Relaxed crystal structures

Ti3Sb (Pm-3n), relaxed in PBEsol:
{"group": "Pm-3n", "cell": {"a": 5.151}, "sites": [["Ti", "6c", 0.25, 0, 0.5], ["Sb", "2a", 0, 0, 0]]}

Ti2VSn (P42/mmc), relaxed in LDA:
{"group": "P4_2/mmc", "cell": {"a": 5.021, "c": 5.038}, "sites": [["Ti", "4k", 0.2461, 0.5, 0.5], ["V", "2e", 0, 0, 0.25], ["Sn", "2c", 0, 0.5, 0]]}
